Relaxed point defects in ZnSe2Li2 (Pmm2)

Each is one defect in a periodic cell, named by the atoms that it adds and removes. Nearby atoms may have rearranged, and its site needn't be the most stable one. Unless it was free, the lattice is the bulk crystal's, which may come from another functional.

Se in place of one Zn atom (Li80Se81Zn39, charge +2), relaxed in r2SCAN+rVV10:
200
Lattice="8.2057 -8.2175 0 -8.2057 -8.2175 0 0 0 -28.8563" pbc="T T T"
Zn 0 -12.323 -27.467
Zn -4.093 -8.218 -27.477
Zn 0 -8.218 -27.465
Zn 4.092 -8.219 -27.477
Zn -4.103 -4.11 -27.473
Zn 0 -4.114 -27.467
Zn 4.103 -4.11 -27.473
Zn 0 -0.001 -27.483
Se -2.055 -12.32 -26.031
Se 2.055 -12.319 -26.03
Se -6.153 -8.218 -26.045
Se -2.053 -8.218 -26.028
Se 2.053 -8.218 -26.028
Se 6.153 -8.218 -26.045
Se -2.055 -4.116 -26.031
Se 2.055 -4.116 -26.031
Li -6.141 -10.271 -24.757
Li 6.141 -10.271 -24.757
Li -6.141 -6.164 -24.756
Li 6.141 -6.165 -24.756
Li -2.039 -10.27 -24.73
Li 2.039 -10.269 -24.729
Li -2.04 -6.166 -24.729
Li 2.039 -6.166 -24.729
Li 0 -12.326 -24.425
Li -4.109 -8.218 -24.429
Li -0.001 -8.218 -24.406
Li 4.109 -8.217 -24.429
Li -4.103 -4.109 -24.408
Li 0 -4.11 -24.426
Li 4.103 -4.109 -24.408
Li 0 0 -24.449
Se 0 -14.39 -23.046
Se -4.108 -10.26 -23.022
Se -0.001 -10.278 -23.031
Se 4.108 -10.26 -23.022
Se -4.108 -6.175 -23.022
Se -0.001 -6.157 -23.03
Se 4.108 -6.176 -23.022
Se -0.001 -2.046 -23.046
Zn -2.042 -14.251 -21.703
Zn 2.043 -14.253 -21.702
Zn -2.042 -2.185 -21.702
Zn 2.042 -2.184 -21.702
Zn -2.045 -10.256 -21.641
Zn 2.043 -10.257 -21.641
Zn -2.044 -6.179 -21.641
Zn 2.044 -6.179 -21.642
Se -6.079 -8.218 -20.353
Se 6.078 -8.217 -20.352
Se -2.05 -8.218 -20.261
Se 2.049 -8.218 -20.261
Se -2.057 -12.302 -20.249
Se 2.056 -12.303 -20.249
Se -2.057 -4.133 -20.249
Se 2.055 -4.133 -20.249
Zn -0.001 -12.208 -18.941
Zn -0.001 -8.217 -18.886
Zn -0.001 -4.228 -18.941
Zn -4.103 -4.109 -18.886
Zn 4.102 -4.109 -18.886
Se 0 0.001 -18.9
Zn -4.025 -8.218 -18.827
Zn 4.023 -8.218 -18.826
Se -0.001 -14.231 -17.452
Se -4.095 -10.276 -17.538
Se 4.092 -10.277 -17.539
Se -0.001 -10.248 -17.517
Se -4.094 -6.159 -17.539
Se -0.001 -6.187 -17.517
Se 4.093 -6.159 -17.538
Se -0.001 -2.205 -17.451
Zn -6.067 -10.27 -16.101
Zn -2.047 -10.26 -16.148
Zn 2.045 -10.261 -16.148
Zn 6.064 -10.27 -16.101
Zn -6.066 -6.165 -16.102
Zn -2.047 -6.174 -16.147
Zn 2.045 -6.174 -16.147
Zn 6.064 -6.165 -16.101
Se -2.047 -12.318 -14.819
Se 2.045 -12.32 -14.82
Se -6.156 -8.217 -14.809
Se -2.053 -8.218 -14.815
Se 2.051 -8.218 -14.815
Se 6.154 -8.217 -14.809
Se -2.048 -4.116 -14.819
Se 2.045 -4.115 -14.819
Zn -0.001 -12.327 -13.431
Zn 4.1 -12.326 -13.44
Zn -4.086 -8.217 -13.433
Zn -0.001 -8.217 -13.441
Zn 4.084 -8.218 -13.432
Zn 8.204 -8.217 -13.425
Zn -0.002 -4.108 -13.431
Zn 4.102 -4.108 -13.439
Se -4.103 -10.274 -12.054
Se 0 -10.273 -12.052
Se 4.102 -10.274 -12.054
Se -4.103 -6.161 -12.055
Se 0 -6.162 -12.052
Se 4.102 -6.161 -12.055
Se 0 -14.379 -12.049
Se 0 -2.055 -12.049
Li -2.051 -10.273 -10.599
Li 2.051 -10.273 -10.599
Li -6.154 -6.162 -10.597
Li -2.051 -6.162 -10.599
Li 2.051 -6.162 -10.599
Li 6.153 -6.162 -10.597
Li -2.053 -2.055 -10.598
Li 2.052 -2.055 -10.597
Li 0 -12.323 -10.46
Li -4.102 -8.217 -10.463
Li 0 -8.217 -10.465
Li 4.102 -8.217 -10.462
Li -4.103 -4.109 -10.462
Li 0 -4.111 -10.46
Li 4.103 -4.109 -10.462
Li 0 0 -10.459
Se -2.052 -12.326 -9.051
Se 2.052 -12.326 -9.051
Se -6.153 -8.217 -9.052
Se -2.052 -8.217 -9.053
Se 2.051 -8.217 -9.053
Se 6.153 -8.217 -9.052
Se -2.052 -4.108 -9.052
Se 2.052 -4.108 -9.051
Li 0 -12.326 -7.514
Li -2.051 -10.272 -7.539
Li 2.052 -10.272 -7.539
Li -4.102 -8.217 -7.514
Li 0 -8.217 -7.515
Li 4.102 -8.217 -7.514
Li -6.154 -6.163 -7.538
Li -2.052 -6.163 -7.539
Li 2.052 -6.163 -7.539
Li 6.154 -6.163 -7.538
Li -4.103 -4.109 -7.513
Li 0 -4.109 -7.514
Li 4.103 -4.109 -7.513
Li -2.052 -2.054 -7.538
Li 2.052 -2.054 -7.538
Li 0 0 -7.514
Se 0 -14.381 -6.032
Se -4.103 -10.271 -6.031
Se 0 -10.272 -6.032
Se 4.103 -10.271 -6.031
Se -4.103 -6.164 -6.032
Se 0 -6.163 -6.032
Se 4.103 -6.164 -6.032
Se 0 -2.054 -6.032
Li 0 -12.326 -4.536
Li -2.051 -10.272 -4.511
Li 2.051 -10.272 -4.511
Li -4.103 -8.218 -4.534
Li 0 -8.218 -4.535
Li 4.103 -8.218 -4.534
Li -6.154 -6.163 -4.51
Li -2.051 -6.164 -4.511
Li 2.051 -6.164 -4.511
Li 6.155 -6.163 -4.51
Li -4.103 -4.109 -4.535
Li 0 -4.109 -4.536
Li 4.103 -4.109 -4.535
Li -2.051 -2.055 -4.51
Li 2.051 -2.055 -4.51
Li 0 0 -4.535
Se -2.051 -12.326 -3.01
Se 2.051 -12.326 -3.01
Se -6.155 -8.218 -3.009
Se -2.051 -8.218 -3.009
Se 2.051 -8.218 -3.009
Se 6.155 -8.218 -3.009
Se -2.051 -4.11 -3.01
Se 2.051 -4.11 -3.01
Li 0 -12.324 -1.586
Li -4.103 -8.218 -1.587
Li 0 -8.218 -1.584
Li 4.103 -8.218 -1.587
Li -4.103 -4.109 -1.587
Li 0 -4.111 -1.586
Li 4.103 -4.109 -1.587
Li 0 -0.001 -1.585
Li -2.051 -10.272 -1.445
Li 2.051 -10.272 -1.446
Li -6.154 -6.162 -1.446
Li -2.051 -6.164 -1.445
Li 2.051 -6.164 -1.446
Li 6.155 -6.162 -1.447
Li -2.051 -2.056 -1.446
Li 2.051 -2.056 -1.446
Se 0 -14.376 -0.003
Se -4.102 -10.273 -0.005
Se 0 -10.27 0
Se 4.102 -10.273 -0.005
Se -4.102 -6.163 -0.005
Se 0 -6.166 0
Se 4.102 -6.164 -0.005
Se 0 -2.06 -0.003

Se in place of one Zn atom (Li80Se81Zn39, charge +1, atomic moments summing to 0.7 μB), relaxed in r2SCAN+rVV10:
200
Lattice="8.2057 -8.2175 0 -8.2057 -8.2175 0 0 0 -28.8563" pbc="T T T"
Zn -4.091 -12.328 -27.466
Zn 0.013 -12.326 -27.464
Zn -8.19 -8.217 -27.472
Zn -4.094 -8.218 -27.465
Zn 0.007 -8.217 -27.465
Zn 4.11 -8.218 -27.471
Zn -4.091 -4.108 -27.465
Zn 0.011 -4.108 -27.465
Se 6.165 -8.218 -26.053
Se -2.041 -12.33 -26.044
Se 2.063 -12.323 -26.041
Se -6.148 -8.216 -26.042
Se -2.044 -8.217 -26.044
Se 2.062 -8.217 -26.043
Se -2.042 -4.104 -26.042
Se 2.062 -4.11 -26.042
Li -2.04 -14.387 -24.734
Li -6.132 -10.272 -24.728
Li -2.04 -10.274 -24.728
Li 2.044 -10.269 -24.724
Li -6.132 -6.16 -24.726
Li -2.041 -6.161 -24.728
Li 2.044 -6.163 -24.725
Li -2.04 -2.048 -24.733
Li 0.011 -12.331 -24.407
Li -8.201 -8.217 -24.418
Li -4.091 -8.216 -24.407
Li 0.004 -8.217 -24.406
Li 4.118 -8.217 -24.428
Li -4.093 -4.098 -24.407
Li 0.012 -4.103 -24.407
Li 4.112 -4.118 -24.41
Se -4.091 -10.276 -23.053
Se -4.091 -6.158 -23.051
Se 0.017 -14.388 -23.042
Se 0.008 -10.276 -23.048
Se 4.12 -10.256 -23.039
Se 0.008 -6.159 -23.048
Se 4.12 -6.176 -23.04
Se 0.017 -2.046 -23.041
Zn -2.022 -14.239 -21.699
Zn -2.022 -2.191 -21.696
Zn -6.131 -10.281 -21.64
Zn 2.057 -10.273 -21.645
Zn -2.047 -10.248 -21.647
Zn -6.132 -6.157 -21.638
Zn -2.046 -6.184 -21.647
Zn 2.057 -6.17 -21.644
Se 5.994 -8.215 -20.386
Se -2.052 -12.289 -20.252
Se 2.074 -12.318 -20.277
Se -6.061 -8.22 -20.304
Se -2.038 -8.217 -20.268
Se 2.016 -8.221 -20.278
Se -2.05 -4.145 -20.252
Se 2.073 -4.121 -20.278
Zn 0.025 -12.184 -18.965
Zn 0.026 -4.251 -18.963
Zn -4.067 -8.217 -18.89
Zn -0.01 -8.218 -18.882
Zn 3.991 -8.218 -18.861
Zn -4.106 -4.112 -18.886
Zn 4.098 -4.107 -18.886
Se 7.749 -8.217 -18.621
Se -0.005 -14.13 -17.45
Se -4.088 -10.273 -17.541
Se 4.105 -10.274 -17.54
Se 0.008 -10.239 -17.512
Se -4.088 -6.163 -17.542
Se 0.006 -6.197 -17.511
Se 4.101 -6.162 -17.54
Se -0.002 -2.305 -17.45
Zn -2.052 -10.264 -16.154
Zn 2.063 -10.264 -16.155
Zn -2.054 -6.175 -16.155
Zn 2.059 -6.175 -16.153
Zn -6.088 -10.286 -16.141
Zn -6.089 -6.153 -16.143
Zn 6.101 -6.12 -16.117
Zn -2.099 -2.101 -16.12
Se -2.075 -12.299 -14.783
Se 2.044 -12.319 -14.811
Se -6.165 -8.22 -14.838
Se -2.055 -8.218 -14.806
Se 2.062 -8.218 -14.808
Se 6.169 -8.22 -14.845
Se -2.076 -4.14 -14.785
Se 2.045 -4.12 -14.81
Zn -4.112 -8.218 -13.454
Zn 0.004 -8.22 -13.451
Zn 4.121 -8.218 -13.456
Zn -0.002 -0.001 -13.451
Zn -0.009 -12.324 -13.444
Zn 4.079 -12.332 -13.426
Zn -0.01 -4.113 -13.445
Zn 4.078 -4.105 -13.426
Se -0.001 -14.383 -12.046
Se -4.117 -10.264 -12.036
Se 0.001 -10.272 -12.04
Se 4.106 -10.268 -12.041
Se -4.116 -6.173 -12.035
Se 0.002 -6.166 -12.041
Se 4.106 -6.168 -12.041
Se -0.001 -2.053 -12.046
Li 2.044 -14.383 -10.595
Li -2.055 -10.269 -10.606
Li 2.053 -10.27 -10.602
Li -2.054 -6.166 -10.607
Li 2.053 -6.166 -10.602
Li 6.155 -6.163 -10.602
Li -2.05 -2.055 -10.602
Li 2.044 -2.053 -10.595
Li 0 -12.324 -10.472
Li -4.109 -8.218 -10.464
Li -0.001 -8.218 -10.47
Li 4.101 -8.218 -10.469
Li -4.104 -4.11 -10.47
Li 0 -4.113 -10.472
Li 4.102 -4.109 -10.47
Li -0.002 -0.001 -10.472
Se -2.052 -12.325 -9.045
Se 2.05 -12.326 -9.043
Se -6.16 -8.218 -9.038
Se -2.053 -8.218 -9.044
Se 2.05 -8.218 -9.042
Se 6.153 -8.218 -9.044
Se -2.052 -4.11 -9.045
Se 2.05 -4.109 -9.043
Li 2.05 -14.38 -7.539
Li -0.001 -12.325 -7.518
Li -2.052 -10.271 -7.542
Li 2.051 -10.272 -7.541
Li -4.104 -8.217 -7.516
Li -0.001 -8.217 -7.517
Li 4.102 -8.217 -7.517
Li 8.203 -8.217 -7.515
Li -2.052 -6.164 -7.542
Li 2.051 -6.163 -7.541
Li 6.154 -6.162 -7.542
Li -4.103 -4.109 -7.517
Li -0.001 -4.109 -7.518
Li 4.103 -4.108 -7.517
Li -2.052 -2.055 -7.542
Li 2.05 -2.055 -7.539
Se -0.001 -14.379 -6.027
Se -4.103 -10.272 -6.028
Se -0.001 -10.272 -6.028
Se 4.103 -10.272 -6.028
Se -4.103 -6.163 -6.028
Se -0.001 -6.163 -6.028
Se 4.103 -6.163 -6.028
Se -0.001 -2.055 -6.028
Li -0.001 -12.325 -4.535
Li -2.052 -10.271 -4.511
Li 2.051 -10.271 -4.512
Li -4.103 -8.217 -4.535
Li 0 -8.217 -4.535
Li 4.103 -8.217 -4.536
Li -6.155 -6.163 -4.511
Li -2.052 -6.163 -4.511
Li 2.051 -6.163 -4.512
Li 6.154 -6.162 -4.511
Li -4.103 -4.109 -4.535
Li -0.001 -4.109 -4.535
Li 4.103 -4.109 -4.535
Li -2.052 -2.055 -4.511
Li 2.051 -2.054 -4.511
Li 0 0 -4.535
Se -2.051 -12.325 -3.013
Se 2.052 -12.326 -3.015
Se -6.153 -8.217 -3.014
Se -2.051 -8.217 -3.013
Se 2.052 -8.217 -3.015
Se 6.155 -8.217 -3.014
Se -2.051 -4.109 -3.014
Se 2.052 -4.109 -3.015
Li 0.001 -12.325 -1.583
Li -4.102 -8.217 -1.582
Li 0.001 -8.217 -1.582
Li 4.104 -8.217 -1.584
Li -4.102 -4.109 -1.583
Li 0.001 -4.109 -1.583
Li 4.103 -4.108 -1.583
Li 0.001 0 -1.583
Li -2.049 -14.38 -1.447
Li -6.152 -10.272 -1.448
Li -2.05 -10.272 -1.446
Li 2.052 -10.272 -1.448
Li -6.152 -6.162 -1.448
Li -2.05 -6.163 -1.446
Li 2.052 -6.163 -1.448
Li -2.049 -2.054 -1.448
Se 0.004 -14.379 -0.017
Se -4.101 -10.272 -0.014
Se 0.003 -10.272 -0.014
Se 4.105 -10.272 -0.017
Se -4.101 -6.163 -0.014
Se 0.002 -6.162 -0.014
Se 4.105 -6.163 -0.017
Se 0.004 -2.055 -0.017

Li in place of one Se atom (Li81Se79Zn40, charge +1), relaxed in r2SCAN+rVV10:
200
Lattice="8.2057 -8.2175 0 -8.2057 -8.2175 0 0 0 -28.8563" pbc="T T T"
Se 0.01 -6.159 -28.853
Se 4.095 -6.159 -28.853
Se 0.02 -14.367 -28.822
Se -0.005 -10.251 -28.849
Se 4.109 -10.25 -28.849
Se -4.124 -10.241 -28.807
Se -4.122 -6.15 -28.82
Se 0.02 -2.022 -28.808
Zn -4.018 -12.373 -27.446
Zn 0.008 -12.292 -27.447
Zn 4.095 -12.292 -27.448
Li -6.155 -10.129 -27.423
Zn -0.004 -8.208 -27.438
Zn 4.099 -8.207 -27.44
Zn -0.083 -4.157 -27.445
Zn -8.016 -8.085 -27.277
Zn -4.33 -8.078 -27.259
Se 2.052 -12.393 -26.033
Se -2.031 -12.322 -26.024
Se -2.082 -8.213 -26.038
Se 2.05 -8.182 -26.021
Se 6.179 -8.214 -26.034
Se -2.071 -4.103 -26.024
Se 2.052 -3.983 -26.036
Li -6.151 -6.427 -24.96
Li -1.997 -10.282 -24.688
Li 2.051 -10.28 -24.715
Li 6.1 -10.284 -24.684
Li -2.033 -6.15 -24.693
Li 2.051 -6.109 -24.678
Li 6.136 -6.149 -24.691
Li -6.152 -10.161 -24.53
Li -4.066 -12.304 -24.37
Li 0.06 -12.345 -24.359
Li 4.043 -12.346 -24.358
Li 0.006 -8.205 -24.365
Li 4.09 -8.205 -24.362
Li -0.036 -4.087 -24.369
Li -3.819 -8.254 -24.253
Li 7.919 -8.253 -24.248
Se 0.032 -14.406 -23.084
Se -4.133 -6.189 -23.084
Se -4.106 -10.286 -23.015
Se 0.008 -10.275 -23.048
Se 4.096 -10.275 -23.047
Se 0.002 -6.145 -23.049
Se 4.101 -6.144 -23.049
Se 0.005 -2.069 -23.015
Zn -2.032 -14.386 -21.636
Zn -2.018 -10.274 -21.586
Zn 2.051 -10.271 -21.602
Zn 6.122 -10.274 -21.586
Zn -6.153 -6.178 -21.625
Zn -2.07 -6.169 -21.636
Zn 2.051 -6.159 -21.605
Zn 2.054 -2.061 -21.55
Se -2.038 -12.341 -20.278
Se 2.052 -12.337 -20.281
Se -6.153 -8.212 -20.251
Se -2.05 -8.21 -20.272
Se 2.052 -8.216 -20.271
Se 6.153 -8.21 -20.273
Se -2.064 -4.125 -20.277
Se 2.051 -4.121 -20.247
Zn -4.087 -12.335 -18.889
Zn 0.009 -12.335 -18.892
Zn -4.094 -8.22 -18.881
Zn 0.003 -8.214 -18.892
Zn 4.101 -8.215 -18.891
Zn 8.198 -8.22 -18.882
Zn -4.112 -4.117 -18.893
Zn -0.017 -4.117 -18.888
Se -4.097 -10.279 -17.551
Se 0.003 -10.274 -17.557
Se 4.101 -10.275 -17.557
Se -0.006 -2.062 -17.551
Se 0 -14.383 -17.546
Se -4.102 -6.165 -17.547
Se -0.003 -6.167 -17.546
Se 4.107 -6.167 -17.546
Zn -2.045 -10.275 -16.184
Zn 2.052 -10.274 -16.186
Zn 6.148 -10.275 -16.184
Zn -6.153 -6.169 -16.184
Zn -2.053 -6.166 -16.181
Zn 2.052 -6.164 -16.186
Zn 6.157 -6.166 -16.181
Zn 2.052 -2.062 -16.189
Se -2.049 -12.328 -14.832
Se 2.051 -12.329 -14.837
Se -6.153 -8.224 -14.837
Se -2.05 -8.221 -14.832
Se 2.052 -8.219 -14.837
Se 6.153 -8.221 -14.832
Se -2.052 -4.111 -14.832
Se 2.051 -4.111 -14.834
Zn -4.102 -12.325 -13.477
Zn 0.003 -12.327 -13.477
Zn 4.1 -12.326 -13.477
Zn -4.104 -8.221 -13.479
Zn 0.003 -8.22 -13.477
Zn 4.101 -8.219 -13.477
Zn 0 -4.109 -13.478
Zn 0.002 -0.005 -13.478
Se 0.002 -14.382 -12.057
Se -4.103 -10.272 -12.053
Se 0.002 -10.273 -12.054
Se 4.102 -10.272 -12.054
Se -4.104 -6.165 -12.057
Se 0.001 -6.163 -12.056
Se 4.103 -6.163 -12.056
Se 0.001 -2.056 -12.053
Li -2.051 -10.271 -10.628
Li 2.052 -10.271 -10.625
Li -6.154 -6.162 -10.627
Li -2.052 -6.162 -10.63
Li 2.052 -6.162 -10.628
Li 6.155 -6.162 -10.63
Li -2.052 -2.053 -10.628
Li 2.052 -2.053 -10.625
Li 0.001 -12.327 -10.499
Li -4.103 -8.217 -10.498
Li 0.001 -8.217 -10.5
Li 4.103 -8.216 -10.499
Li -4.103 -4.109 -10.5
Li 0 -4.11 -10.499
Li 4.103 -4.109 -10.5
Li 0.001 0 -10.5
Se -2.05 -12.324 -9.047
Se 2.052 -12.324 -9.044
Se -6.154 -8.214 -9.044
Se -2.051 -8.215 -9.047
Se 2.052 -8.215 -9.044
Se 6.155 -8.215 -9.047
Se -2.052 -4.107 -9.047
Se 2.052 -4.107 -9.045
Li -2.049 -14.377 -7.558
Li 2.052 -14.376 -7.554
Li -6.154 -10.269 -7.558
Li -2.051 -10.268 -7.558
Li 2.052 -10.269 -7.554
Li 6.154 -10.268 -7.558
Li -2.052 -6.16 -7.557
Li 2.052 -6.16 -7.557
Li -0.001 -16.429 -7.533
Li -4.101 -12.323 -7.535
Li 0 -12.321 -7.532
Li 4.104 -12.322 -7.532
Li -4.101 -8.212 -7.533
Li -0.001 -8.214 -7.533
Li 4.105 -8.214 -7.534
Li -0.001 -4.105 -7.535
Se -0.001 -14.373 -6.017
Se -4.1 -10.266 -6.02
Se -0.003 -10.266 -6.018
Se 4.107 -10.266 -6.018
Se -4.1 -6.156 -6.016
Se -0.004 -6.158 -6.02
Se 4.108 -6.158 -6.02
Se -0.002 -2.048 -6.021
Li 0.001 -16.427 -4.536
Li -2.05 -14.371 -4.506
Li 2.052 -14.368 -4.517
Li -4.096 -12.32 -4.542
Li -0.003 -12.317 -4.533
Li 4.106 -12.317 -4.533
Li -6.154 -10.261 -4.532
Li -2.053 -10.263 -4.508
Li 2.052 -10.263 -4.519
Li 6.156 -10.263 -4.509
Li -4.102 -8.21 -4.535
Li -0.006 -8.211 -4.538
Li 4.109 -8.21 -4.539
Li -2.052 -6.154 -4.505
Li 2.052 -6.161 -4.529
Li -0.006 -4.103 -4.542
Se -2.055 -12.314 -2.974
Se 2.052 -12.313 -2.997
Se -6.153 -8.202 -2.994
Se -2.061 -8.207 -2.984
Se 2.052 -8.207 -3.003
Se 6.165 -8.207 -2.985
Se -2.047 -4.097 -2.974
Se 2.051 -4.106 -3.011
Li 0.009 -12.303 -1.566
Li 4.093 -12.305 -1.564
Li 0 -8.212 -1.582
Li 4.103 -8.212 -1.582
Li 0.016 -4.117 -1.573
Li 4.087 -4.114 -1.572
Li 0.008 -16.394 -1.549
Li -6.153 -10.269 -1.527
Li -4.109 -8.177 -1.543
Li 2.052 -6.16 -1.453
Li -2.044 -14.376 -1.412
Li 2.053 -14.354 -1.436
Li -2.058 -10.25 -1.432
Li 2.053 -10.255 -1.438
Li 6.159 -10.25 -1.435
Li -2.059 -6.159 -1.41

Li in place of one Se atom (Li81Se79Zn40, charge +3), relaxed in r2SCAN+rVV10:
200
Lattice="8.2057 -8.2175 0 -8.2057 -8.2175 0 0 0 -28.8563" pbc="T T T"
Se -0.018 -6.187 -28.852
Se 4.12 -6.187 -28.852
Se -0.013 -2 -28.85
Se -0.024 -10.257 -28.848
Se 4.125 -10.258 -28.848
Se -4.09 -10.218 -28.85
Zn -3.305 -8.136 -27.798
Zn 7.407 -8.135 -27.798
Li -6.155 -10.188 -27.562
Zn -3.988 -12.415 -27.451
Zn 0.007 -12.298 -27.453
Zn 4.095 -12.298 -27.453
Zn -0.116 -4.197 -27.452
Zn 0.1 -8.236 -27.414
Zn 4.003 -8.237 -27.414
Se 2.051 -3.932 -26.078
Se 2.051 -12.458 -26.048
Se -2.024 -12.325 -26.037
Se 2.052 -8.179 -25.963
Se -2.079 -4.108 -26.037
Se -1.949 -8.222 -25.904
Se 6.051 -8.222 -25.903
Li 2.051 -10.33 -24.692
Li -2.085 -14.316 -24.624
Li -1.982 -10.338 -24.618
Li 6.084 -10.338 -24.619
Li -2.018 -6.099 -24.624
Li 2.052 -6.063 -24.641
Li 2.052 -14.368 -24.462
Li -4.027 -12.311 -24.375
Li 0.026 -12.327 -24.37
Li 4.076 -12.326 -24.371
Li -0.077 -4.095 -24.374
Li 2.051 -2.196 -24.276
Li 0.118 -8.205 -24.241
Li 3.983 -8.204 -24.238
Li -3.553 -8.226 -23.847
Li 7.657 -8.226 -23.85
Se 0.014 -14.326 -22.998
Se -4.098 -10.336 -22.966
Se 0.014 -10.297 -23.02
Se 4.089 -10.296 -23.02
Se -4.116 -6.107 -22.997
Se 0.01 -6.115 -23.022
Se 4.094 -6.114 -23.022
Se -0.005 -2.119 -22.966
Zn 2.051 -14.356 -21.475
Zn -1.986 -10.298 -21.508
Zn 2.052 -10.272 -21.537
Zn 6.089 -10.296 -21.507
Zn -2.016 -6.133 -21.523
Zn 2.052 -6.138 -21.534
Zn 6.121 -6.133 -21.523
Zn 2.051 -2.054 -21.427
Se -2.044 -8.212 -20.254
Se 2.053 -8.204 -20.251
Se 6.147 -8.211 -20.253
Se -2.043 -12.326 -20.201
Se 2.052 -12.303 -20.203
Se -6.154 -8.196 -20.201
Se -2.057 -4.108 -20.201
Se 2.052 -4.123 -20.186
Zn -4.096 -12.319 -18.807
Zn 0.01 -12.321 -18.807
Zn 4.095 -12.32 -18.807
Zn -4.08 -8.211 -18.825
Zn 0.012 -8.207 -18.847
Zn 4.092 -8.207 -18.843
Zn 8.183 -8.209 -18.824
Zn -0.006 -4.102 -18.805
Se -0.002 -14.381 -17.509
Se -4.097 -10.257 -17.511
Se 0.002 -10.252 -17.52
Se 4.102 -10.251 -17.519
Se -4.1 -6.165 -17.509
Se 0.002 -6.167 -17.516
Se 4.103 -6.167 -17.516
Se -0.005 -2.04 -17.511
Zn -6.154 -10.259 -16.137
Zn -2.044 -10.261 -16.134
Zn 2.052 -10.257 -16.138
Zn 6.148 -10.261 -16.134
Zn -6.153 -6.162 -16.133
Zn -2.045 -6.159 -16.133
Zn 2.052 -6.159 -16.136
Zn 6.151 -6.158 -16.132
Se -2.049 -12.318 -14.813
Se 2.051 -12.317 -14.819
Se -6.152 -8.213 -14.81
Se -2.05 -8.212 -14.808
Se 2.053 -8.211 -14.811
Se 6.153 -8.211 -14.808
Se -2.051 -4.101 -14.813
Se 2.051 -4.1 -14.819
Zn 0 -16.431 -13.464
Zn -4.103 -12.32 -13.47
Zn 0.003 -12.32 -13.468
Zn 4.101 -12.32 -13.469
Zn -4.101 -8.214 -13.463
Zn 0.004 -8.214 -13.463
Zn 4.101 -8.213 -13.462
Zn 0.002 -4.103 -13.469
Se 0 -14.375 -12.058
Se -4.102 -10.269 -12.057
Se 0.002 -10.269 -12.056
Se 4.101 -10.268 -12.056
Se -4.102 -6.158 -12.059
Se 0.002 -6.158 -12.058
Se 4.102 -6.158 -12.058
Se 0 -2.052 -12.057
Li -2.052 -14.378 -10.645
Li 2.052 -14.377 -10.646
Li -2.05 -10.27 -10.644
Li 2.052 -10.27 -10.64
Li 6.153 -10.27 -10.644
Li -2.05 -6.16 -10.645
Li 2.052 -6.161 -10.642
Li 2.052 -2.053 -10.646
Li -4.102 -12.324 -10.515
Li 0.001 -12.324 -10.513
Li 4.102 -12.324 -10.514
Li -4.101 -8.214 -10.515
Li 0.002 -8.214 -10.513
Li 4.101 -8.214 -10.512
Li 8.204 -8.214 -10.516
Li 0 -4.107 -10.514
Se -2.051 -12.325 -9.061
Se 2.052 -12.322 -9.059
Se -6.154 -8.214 -9.063
Se -2.049 -8.215 -9.059
Se 2.051 -8.216 -9.056
Se 6.152 -8.215 -9.059
Se -2.052 -4.107 -9.061
Se 2.052 -4.109 -9.061
Li -0.001 -16.431 -7.584
Li 2.051 -14.376 -7.605
Li -0.001 -12.32 -7.575
Li 4.103 -12.32 -7.576
Li -2.046 -10.272 -7.602
Li 2.051 -10.27 -7.592
Li 6.149 -10.271 -7.602
Li -4.102 -8.214 -7.583
Li 0.001 -8.216 -7.57
Li 4.102 -8.216 -7.569
Li -2.048 -6.16 -7.6
Li 2.051 -6.161 -7.595
Li 6.151 -6.16 -7.6
Li -0.001 -4.111 -7.579
Li 4.103 -4.111 -7.579
Li 2.052 -2.054 -7.611
Se -4.1 -10.276 -6.053
Se -0.004 -2.058 -6.053
Se -0.004 -14.371 -6.049
Se 0.004 -10.271 -6.034
Se 4.099 -10.271 -6.035
Se -4.1 -6.154 -6.049
Se 0.003 -6.16 -6.036
Se 4.1 -6.16 -6.037
Li -2.054 -14.374 -4.583
Li 2.051 -14.358 -4.601
Li -4.103 -12.323 -4.6
Li 0.003 -12.323 -4.591
Li 4.099 -12.324 -4.591
Li -2.051 -10.271 -4.587
Li 2.051 -10.271 -4.555
Li -4.091 -8.215 -4.638
Li 0.009 -8.215 -4.595
Li 4.094 -8.215 -4.595
Li 8.193 -8.215 -4.638
Li -2.05 -6.157 -4.583
Li 2.051 -6.167 -4.563
Li 0 -4.105 -4.601
Li -2.052 -2.053 -4.587
Li 2.051 -2.063 -4.617
Se -6.155 -8.209 -3.088
Se -2.057 -12.321 -3.018
Se 2.051 -12.332 -2.989
Se -2.054 -8.213 -3.023
Se 2.051 -8.215 -3.006
Se 6.156 -8.213 -3.023
Se -2.047 -4.103 -3.019
Se 2.051 -4.103 -2.998
Li 0.029 -16.391 -1.723
Li -4.133 -8.173 -1.723
Li -0.015 -12.304 -1.627
Li 4.118 -12.304 -1.628
Li -2.034 -10.269 -1.551
Li 6.135 -10.269 -1.551
Li -6.154 -10.232 -1.642
Li 0 -8.228 -1.634
Li 4.102 -8.228 -1.634
Li -0.009 -4.157 -1.639
Li 4.11 -4.157 -1.638
Li -2.044 -14.372 -1.52
Li 2.051 -10.264 -1.462
Li -6.155 -6.193 -1.549
Li -2.06 -6.154 -1.52
Li 2.051 -6.177 -1.473
Se 0.027 -14.402 -0.011
Se -4.13 -6.184 -0.012
